Relaxed structures: Fm-3m MgO(100) on P63mc CuI(10-10)

10 cells of MgO(100) on 3 of CuI(10-10), with [001] along [1-210]; the film is strained by +0.7% and −0.1% in the plane and +0.1% along its normal. The learned potential PET-MAD placed the film on the substrate, for up to three pairs of terminations. DFT then relaxed up to 6 Å on each side of the interface, with the rest of the substrate held and the rest of the film rigid, and the same atoms of each slab alone.

The interface (30 Cu, 30 I, 90 Mg and 90 O atoms), relaxed in r2SCAN+rVV10:
240
Lattice="4.2159 0 0 0 20.8918 0 0 0 50.4" pbc="T T F"
I 4.066 4.54 7.531
I 4.066 11.504 7.531
I 4.066 18.468 7.531
I 1.643 1.147 8.794
Cu 1.963 3.825 8.806
I 1.643 8.111 8.794
Cu 1.963 10.789 8.806
I 1.643 15.075 8.794
Cu 1.963 17.753 8.806
Cu 3.689 6.647 8.855
Cu 3.689 13.611 8.855
Cu 3.689 20.575 8.855
Cu 2.182 0.07 11.069
Cu 2.182 7.034 11.069
Cu 2.182 13.998 11.069
I 2.102 4.436 11.317
I 2.102 11.4 11.317
I 2.102 18.364 11.317
I 0 0.901 12.478
Cu 0 3.484 12.478
I 0 7.865 12.478
Cu 0 10.448 12.478
I 0 14.829 12.478
Cu 0 17.412 12.478
Cu 0 0.002 14.912
I 0 4.383 14.912
Cu 0 6.966 14.912
I 0 11.347 14.912
Cu 0 13.93 14.912
I 0 18.311 14.912
I 2.108 0.901 16.129
Cu 2.108 3.484 16.129
I 2.108 7.865 16.129
Cu 2.108 10.448 16.129
I 2.108 14.829 16.129
Cu 2.108 17.412 16.129
Cu 2.108 0.002 18.563
I 2.108 4.383 18.563
Cu 2.108 6.966 18.563
I 2.108 11.347 18.563
Cu 2.108 13.93 18.563
I 2.108 18.311 18.563
I 0 0.999 19.583
I 4.215 7.983 19.619
I 0 14.852 19.656
Cu 0 3.574 20.001
Cu 0 10.594 19.954
Cu 0 17.427 19.963
Cu 2.109 17.31 21.496
Cu 2.107 3.391 21.634
Cu 0.001 0.167 22.02
Cu 4.212 7.251 22.077
Cu 0.001 13.997 22.163
I 4.215 4.69 22.346
I 0.001 18.559 22.34
I 4.206 11.477 22.429
I 2.109 1.205 23.013
I 2.108 15.203 22.986
I 2.104 8.176 23.13
Cu 2.094 10.742 23.92
O 2.09 10.784 25.916
Mg 2.089 0.326 26.149
O 4.197 0.321 26.141
O 4.197 4.49 26.142
Mg 2.09 8.594 26.122
O 4.198 8.678 26.142
Mg 4.198 10.762 26.119
Mg 2.089 12.918 26.143
O 4.197 12.854 26.116
O 4.197 17.03 26.131
O 2.089 19.12 26.117
O 2.089 2.42 26.181
Mg 4.197 2.403 26.178
Mg 2.089 4.479 26.187
O 2.089 6.549 26.182
Mg 4.197 6.558 26.17
O 2.089 14.947 26.199
Mg 4.197 14.965 26.168
Mg 2.089 17.04 26.152
Mg 4.197 19.128 26.151
Mg 4.197 0.316 28.241
O 2.089 8.703 28.222
Mg 4.197 8.669 28.224
O 4.197 10.768 28.199
O 2.089 12.82 28.227
Mg 4.197 12.859 28.227
Mg 4.197 17.039 28.24
Mg 2.089 19.125 28.235
O 4.197 19.118 28.248
O 2.089 0.312 28.256
Mg 2.089 2.401 28.256
O 4.197 2.406 28.269
O 2.089 4.495 28.276
Mg 4.197 4.488 28.255
Mg 2.089 6.573 28.252
O 4.197 6.59 28.262
Mg 2.09 10.761 28.262
O 4.197 14.935 28.261
Mg 2.089 14.954 28.253
O 2.089 17.036 28.256
Mg 2.089 0.315 30.344
O 4.197 0.314 30.349
Mg 4.197 2.402 30.348
Mg 2.089 4.491 30.35
O 2.089 6.597 30.346
Mg 4.197 6.583 30.345
Mg 2.089 8.671 30.34
O 4.197 8.686 30.334
O 2.089 10.763 30.335
Mg 4.197 10.764 30.343
O 4.197 12.843 30.335
Mg 2.089 12.855 30.342
O 2.089 14.933 30.344
Mg 4.197 14.945 30.344
Mg 2.089 17.038 30.343
O 4.197 17.027 30.347
O 2.089 19.118 30.347
Mg 4.197 19.122 30.342
O 2.089 2.405 30.355
O 4.197 4.5 30.354
O 2.089 0.317 32.442
Mg 4.197 0.317 32.442
Mg 2.089 2.406 32.442
O 4.197 2.406 32.442
O 2.089 4.496 32.442
Mg 4.197 4.496 32.442
Mg 2.089 6.585 32.442
O 4.197 6.585 32.442
O 2.089 8.674 32.442
Mg 4.197 8.674 32.442
Mg 2.089 10.763 32.442
O 4.197 10.763 32.442
O 2.089 12.852 32.442
Mg 4.197 12.852 32.442
Mg 2.089 14.941 32.442
O 4.197 14.941 32.442
O 2.089 17.031 32.442
Mg 4.197 17.031 32.442
Mg 2.089 19.12 32.442
O 4.197 19.12 32.442
Mg 2.089 0.317 34.536
O 4.197 0.317 34.536
O 2.089 2.406 34.536
Mg 4.197 2.406 34.536
Mg 2.089 4.496 34.536
O 4.197 4.496 34.536
O 2.089 6.585 34.536
Mg 4.197 6.585 34.536
Mg 2.089 8.674 34.536
O 4.197 8.674 34.536
O 2.089 10.763 34.536
Mg 4.197 10.763 34.536
Mg 2.089 12.852 34.536
O 4.197 12.852 34.536
O 2.089 14.941 34.536
Mg 4.197 14.941 34.536
Mg 2.089 17.031 34.536
O 4.197 17.031 34.536
O 2.089 19.12 34.536
Mg 4.197 19.12 34.536
O 2.089 0.317 36.63
Mg 4.197 0.317 36.63
Mg 2.089 2.406 36.63
O 4.197 2.406 36.63
O 2.089 4.496 36.63
Mg 4.197 4.496 36.63
Mg 2.089 6.585 36.63
O 4.197 6.585 36.63
O 2.089 8.674 36.63
Mg 4.197 8.674 36.63
Mg 2.089 10.763 36.63
O 4.197 10.763 36.63
O 2.089 12.852 36.63
Mg 4.197 12.852 36.63
Mg 2.089 14.941 36.63
O 4.197 14.941 36.63
O 2.089 17.031 36.63
Mg 4.197 17.031 36.63
Mg 2.089 19.12 36.63
O 4.197 19.12 36.63
Mg 2.088 0.316 38.726
O 4.196 0.316 38.709
O 2.088 2.405 38.709
Mg 4.196 2.405 38.726
Mg 2.088 4.494 38.726
O 4.196 4.494 38.709
O 2.088 6.583 38.709
Mg 4.196 6.583 38.726
Mg 2.088 8.672 38.726
O 4.196 8.673 38.709
O 2.088 10.762 38.709
Mg 4.196 10.762 38.726
Mg 2.088 12.851 38.726
O 4.196 12.851 38.709
O 2.088 14.94 38.709
Mg 4.196 14.94 38.726
Mg 2.088 17.029 38.726
O 4.196 17.029 38.709
O 2.088 19.119 38.709
Mg 4.196 19.118 38.726
O 2.087 0.315 40.799
Mg 4.196 0.315 40.817
Mg 2.088 2.404 40.817
O 4.195 2.404 40.799
O 2.087 4.493 40.799
Mg 4.196 4.493 40.817
Mg 2.088 6.582 40.817
O 4.195 6.583 40.799
O 2.087 8.672 40.799
Mg 4.196 8.672 40.817
Mg 2.088 10.761 40.817
O 4.195 10.761 40.799
Mg 4.196 12.85 40.817
O 2.087 12.85 40.799
Mg 2.088 14.939 40.817
O 4.195 14.939 40.799
O 2.087 17.029 40.799
Mg 4.196 17.028 40.817
Mg 2.088 19.117 40.817
O 4.195 19.118 40.799
Mg 2.088 0.314 42.902
O 4.196 0.314 42.919
O 2.088 2.404 42.919
Mg 4.196 2.403 42.902
Mg 2.088 4.492 42.902
O 4.196 4.493 42.919
O 2.088 6.582 42.919
Mg 4.196 6.581 42.902
Mg 2.088 8.671 42.902
O 4.196 8.671 42.919
O 2.088 10.76 42.919
Mg 4.196 10.76 42.902
Mg 2.088 12.849 42.902
O 4.196 12.849 42.919
O 2.088 14.939 42.919
Mg 4.196 14.938 42.902
Mg 2.088 17.027 42.902
O 4.196 17.028 42.919
O 2.088 19.117 42.919
Mg 4.196 19.116 42.902

The strained slab of Fm-3m MgO(100) alone (90 Mg and 90 O atoms), relaxed in r2SCAN+rVV10:
180
Lattice="4.2159 0 0 0 20.8918 0 0 0 30.24" pbc="T T F"
O 4.197 0.32 6.711
O 2.089 2.409 6.711
O 4.197 4.498 6.711
O 2.089 6.587 6.711
O 4.197 8.676 6.711
O 2.089 10.766 6.71
O 4.197 12.855 6.71
O 2.089 14.944 6.711
O 4.197 17.033 6.711
O 2.089 19.122 6.711
Mg 2.089 0.32 6.751
Mg 4.197 2.409 6.751
Mg 2.089 4.498 6.751
Mg 4.197 6.587 6.751
Mg 2.089 8.676 6.751
Mg 4.197 10.766 6.751
Mg 2.089 12.855 6.751
Mg 4.197 14.944 6.751
Mg 2.089 17.033 6.751
Mg 4.197 19.122 6.751
O 2.089 0.32 8.835
Mg 4.197 0.32 8.827
Mg 2.089 2.409 8.828
O 4.197 2.409 8.835
O 2.089 4.498 8.835
Mg 4.197 4.498 8.828
Mg 2.089 6.587 8.828
O 4.197 6.587 8.835
O 2.089 8.676 8.835
Mg 4.197 8.677 8.827
Mg 2.089 10.766 8.827
O 4.197 10.766 8.835
O 2.089 12.855 8.835
Mg 4.197 12.855 8.827
Mg 2.089 14.944 8.827
O 4.197 14.944 8.835
O 2.089 17.033 8.835
Mg 4.197 17.033 8.828
Mg 2.089 19.122 8.827
O 4.197 19.122 8.835
Mg 2.089 0.32 10.93
O 4.197 0.32 10.929
O 2.089 2.409 10.929
Mg 4.197 2.409 10.929
Mg 2.089 4.498 10.929
O 4.197 4.498 10.929
O 2.089 6.587 10.929
Mg 4.197 6.588 10.929
Mg 2.089 8.677 10.929
O 4.197 8.677 10.929
O 2.089 10.766 10.929
Mg 4.197 10.766 10.929
Mg 2.089 12.855 10.929
O 4.197 12.855 10.929
O 2.089 14.944 10.929
Mg 4.197 14.944 10.929
Mg 2.089 17.033 10.929
O 4.197 17.033 10.929
O 2.089 19.123 10.929
Mg 4.197 19.123 10.93
O 2.089 0.32 13.026
Mg 4.197 0.32 13.026
Mg 2.089 2.409 13.026
O 4.197 2.409 13.026
O 2.089 4.498 13.026
Mg 4.197 4.498 13.026
Mg 2.089 6.588 13.026
O 4.197 6.588 13.026
O 2.089 8.677 13.026
Mg 4.197 8.677 13.026
Mg 2.089 10.766 13.026
O 4.197 10.766 13.026
O 2.089 12.855 13.026
Mg 4.197 12.855 13.026
Mg 2.089 14.944 13.026
O 4.197 14.944 13.026
O 2.089 17.034 13.026
Mg 4.197 17.034 13.026
Mg 2.089 19.123 13.026
O 4.197 19.123 13.026
Mg 2.089 0.32 15.12
O 4.197 0.32 15.12
O 2.089 2.409 15.12
Mg 4.197 2.409 15.12
Mg 2.089 4.498 15.12
O 4.197 4.498 15.12
O 2.089 6.588 15.12
Mg 4.197 6.588 15.12
Mg 2.089 8.677 15.12
O 4.197 8.677 15.12
O 2.089 10.766 15.12
Mg 4.197 10.766 15.12
Mg 2.089 12.855 15.12
O 4.197 12.855 15.12
O 2.089 14.944 15.12
Mg 4.197 14.944 15.12
Mg 2.089 17.034 15.12
O 4.197 17.034 15.12
O 2.089 19.123 15.12
Mg 4.197 19.123 15.12
O 2.089 0.32 17.214
Mg 4.197 0.32 17.214
Mg 2.089 2.409 17.214
O 4.197 2.409 17.214
O 2.089 4.498 17.214
Mg 4.197 4.498 17.214
Mg 2.089 6.588 17.214
O 4.197 6.588 17.214
O 2.089 8.677 17.214
Mg 4.197 8.677 17.214
Mg 2.089 10.766 17.214
O 4.197 10.766 17.214
O 2.089 12.855 17.214
Mg 4.197 12.855 17.214
Mg 2.089 14.944 17.214
O 4.197 14.944 17.214
O 2.089 17.034 17.214
Mg 4.197 17.034 17.214
Mg 2.089 19.123 17.214
O 4.197 19.123 17.214
Mg 2.088 0.319 19.31
O 4.196 0.319 19.293
O 2.088 2.408 19.293
Mg 4.196 2.408 19.31
Mg 2.088 4.497 19.31
O 4.196 4.497 19.293
O 2.088 6.586 19.293
Mg 4.196 6.586 19.31
Mg 2.088 8.675 19.31
O 4.196 8.675 19.293
O 2.088 10.765 19.293
Mg 4.196 10.764 19.31
Mg 2.088 12.854 19.31
O 4.196 12.854 19.293
O 2.088 14.943 19.293
Mg 4.196 14.943 19.31
Mg 2.088 17.032 19.31
O 4.196 17.032 19.293
O 2.088 19.121 19.293
Mg 4.196 19.121 19.31
O 2.087 0.318 21.383
Mg 4.196 0.318 21.402
Mg 2.088 2.407 21.402
O 4.195 2.407 21.383
O 2.087 4.496 21.383
Mg 4.196 4.496 21.402
Mg 2.088 6.585 21.402
O 4.195 6.585 21.383
O 2.087 8.675 21.383
Mg 4.196 8.674 21.402
Mg 2.088 10.764 21.402
O 4.195 10.764 21.383
O 2.087 12.853 21.383
Mg 4.196 12.853 21.402
Mg 2.088 14.942 21.402
O 4.195 14.942 21.383
O 2.087 17.031 21.383
Mg 4.196 17.031 21.402
Mg 2.088 19.12 21.402
O 4.195 19.12 21.383
Mg 2.088 0.317 23.486
O 4.196 0.317 23.504
O 2.088 2.406 23.504
Mg 4.196 2.406 23.486
Mg 2.088 4.495 23.486
O 4.196 4.495 23.504
O 2.088 6.585 23.504
Mg 4.196 6.584 23.486
Mg 2.088 8.673 23.486
O 4.196 8.674 23.504
O 2.088 10.763 23.504
Mg 4.196 10.763 23.486
Mg 2.088 12.852 23.486
O 4.196 12.852 23.504
O 2.088 14.941 23.504
Mg 4.196 14.941 23.486
Mg 2.088 17.03 23.486
O 4.196 17.031 23.504
O 2.088 19.12 23.504
Mg 4.196 19.119 23.486
